Relaxed surfaces of Ba3SrGe2 (P21/m)

Miller indices refer to the conventional cell with roughly a = 8.4 Å, b = 5.3 Å, c = 9.7 Å, beta = 90.5°. A slab's termination, or an adsorbate's site, needn't be the most stable one. Unless it was free, the lattice is the bulk crystal's, which may come from another functional.

A (001) slab (12 Ba, 8 Ge and 4 Sr atoms), relaxed in PBEsol with the first 12 atoms held:
24
Lattice="5.2376 0 0 0 8.3746 0 0 0 33.9146" pbc="T T F"
Ba 1.309 0.182 12.788
Ge 3.928 6.273 13.4
Ba 3.928 2.944 13.656
Ba 1.309 5.431 15.35
Ge 1.309 2.101 15.606
Ba 3.928 8.192 16.218
Ba 3.928 3.906 17.697
Ge 1.309 6.316 18.474
Sr 1.309 1.135 18.659
Sr 3.928 7.102 20.144
Ge 3.928 1.921 20.328
Ba 1.309 4.331 21.106
Ba 3.928 4.61 7.914
Sr 1.309 1.134 8.737
Ge 1.309 6.361 8.873
Ge 3.928 2.168 10.383
Sr 3.928 7.331 10.401
Ba 1.309 4.382 11.35
Ba 1.309 8.339 22.558
Ge 3.928 6.203 23.331
Ba 3.928 2.903 23.397
Ge 1.309 1.962 25.131
Ba 1.309 5.209 25.318
Ba 3.928 0.269 26.044

A (100) slab (12 Ba, 8 Ge and 4 Sr atoms), relaxed in PBEsol:
24
Lattice="5.2376 0 0 0 9.7979 0 0 0 32.0747" pbc="T T F"
Ba 1.309 3 8.169
Ba 1.309 8.742 8.601
Ge 3.928 1.152 9.532
Ge 1.309 5.845 9.953
Sr 3.928 4.318 10.637
Ba 3.928 8.144 11.579
Ba 1.309 1.766 12.021
Sr 1.309 5.71 13.112
Ge 3.928 3.989 13.88
Ge 1.309 8.791 13.947
Ba 3.928 0.881 14.803
Ba 3.928 6.678 15.811
Ba 1.309 3.238 16.264
Ba 1.309 9.035 17.271
Ge 3.928 1.125 18.128
Ge 1.309 5.926 18.195
Sr 3.928 4.206 18.963
Ba 3.928 8.15 20.054
Ba 1.309 1.772 20.496
Sr 1.309 5.597 21.438
Ge 3.928 4.071 22.121
Ge 1.309 8.764 22.543
Ba 3.928 1.173 23.474
Ba 3.928 6.915 23.906

A (011) slab (18 Ba, 12 Ge and 6 Sr atoms), relaxed in PBEsol:
36
Lattice="8.3746 0 0 -0.1376 11.1091 0 0 0 28.9644" pbc="T T F"
Ba 0.708 0.209 8.206
Ba 3.475 5.815 8.207
Ba 5.67 2.716 8.924
Sr 6.912 8.175 9.065
Ge 2.339 2.867 9.403
Ge 1.703 8.315 9.382
Ge 6.491 11.008 10.413
Sr 0.766 5.473 10.505
Ge 5.99 5.529 10.528
Ba 3.233 10.997 10.468
Ba 0.059 2.119 11.971
Ba 4.065 7.674 11.995
Ba 3.895 3.504 12.439
Ba 0.08 9.032 12.464
Ba 5.537 0.184 13.644
Sr 7.005 5.612 13.629
Ge 1.784 5.743 13.685
Ge 2.263 0.321 13.828
Ge 5.974 8.319 15.137
Ge 6.453 2.897 15.279
Sr 1.232 3.027 15.336
Ba 2.7 8.456 15.32
Ba 4.342 5.135 16.526
Ba 8.02 10.717 16.501
Ba 4.172 0.966 16.969
Ba 8.178 6.52 16.993
Ge 2.247 3.111 18.437
Sr 7.471 3.167 18.459
Ba 4.867 8.752 18.496
Ge 1.608 8.74 18.552
Ge 6.534 0.325 19.582
Ge 5.898 5.773 19.561
Sr 1.325 0.465 19.899
Ba 2.568 5.924 20.04
Ba 4.762 2.825 20.757
Ba 7.529 8.43 20.759
